Relaxed structures: AgAuS

The Ag and Au atoms of AgAuS were arranged in different patterns on the sites that they share. All patterns used one cell of 12 atoms with 8 of these sites, and the atoms and the lattice relaxed.

AgAuS (P21/m), relaxed in rev-vdW-DF2 (VASP):
{"group": "P2_1/m", "cell": {"a": 4.131, "b": 5.904, "c": 5.772, "beta": 107.61}, "sites": [["Ag", "2a", 0, 0, 0], ["Au", "2c", 0, 0, 0.5], ["S", "2e", 0.3278, 0.25, 0.8006]]}

AgAuS (P21/m), relaxed in HSE06+D3 (VASP):
{"group": "P2_1/m", "cell": {"a": 4.149, "b": 6.001, "c": 5.807, "beta": 110.5}, "sites": [["Ag", "2a", 0, 0, 0], ["Au", "2d", 0.5, 0, 0.5], ["S", "2e", 0.4979, 0.75, 0.8067]]}

AgAuS (P1), P1 order with 62% unlike pairs, relaxed in rev-vdW-DF2 (VASP):
12
Lattice="-2.9726 0.0287 4.2182 6.4468 7.6671 2.7292 -3.0095 4.8491 -0.3032" pbc="T T T"
Ag 0.937 3.198 0.68
S -1.364 3.869 1.036
Au -2.988 2.49 1.923
Ag 2.464 9.115 1.892
Ag -2.082 5.546 2.522
S 3.279 5.352 2.655
Au 1.717 3.87 3.506
S -2.851 7.217 4.009
Au 2.581 7.028 4.111
Ag -2.923 0.089 4.17
Au -1.277 6.26 5.415
S 1.859 8.72 5.518

AgAuS (Ima2), P1 order with 50% unlike pairs, relaxed in rev-vdW-DF2 (VASP):
{"group": "Ima2", "cell": {"a": 8.134, "b": 8.097, "c": 8.241}, "sites": [["Ag", "4a", 0, 0, 0.0044], ["Ag", "4b", 0.25, 0.5164, 0.7507], ["Au", "4a", 0, 0, 0.493], ["Au", "4b", 0.25, 0.501, 0.2534], ["S", "4b", 0.25, 0.1558, 0.5087], ["S", "4b", 0.25, 0.6661, 0.4899]]}

AgAuS (Ima2), P1 order with 50% unlike pairs, relaxed in HSE06+D3 (VASP):
{"group": "Ima2", "cell": {"a": 8.206, "b": 8.184, "c": 8.301}, "sites": [["Ag", "4a", 0, 0, 0.4969], ["Ag", "4b", 0.25, 0.0214, 0.2477], ["Au", "4a", 0, 0, 0.0059], ["Au", "4b", 0.25, 0.0006, 0.7468], ["S", "4b", 0.25, 0.1553, 0.5105], ["S", "4b", 0.25, 0.6428, 0.4922]]}

AgAuS (C2/c), relaxed in rev-vdW-DF2 (VASP):
{"group": "C2/c", "cell": {"a": 10.371, "b": 8.169, "c": 8.143, "beta": 128.58}, "sites": [["Ag", "4c", 0.25, 0.25, 0], ["Ag", "4e", 0, 0.4987, 0.75], ["Au", "4d", 0.25, 0.25, 0.5], ["Au", "4e", 0, 0.0082, 0.75], ["S", "8f", 0.2281, 0.4919, 0.6409]]}

AgAuS (C2/c), relaxed in HSE06+D3 (VASP):
{"group": "C2/c", "cell": {"a": 9.832, "b": 8.215, "c": 8.272, "beta": 124.68}, "sites": [["Ag", "4c", 0.25, 0.25, 0], ["Ag", "4e", 0, 0.4979, 0.25], ["Au", "4d", 0.25, 0.25, 0.5], ["Au", "4e", 0, 0.0074, 0.75], ["S", "8f", 0.2187, 0.4928, 0.6207]]}
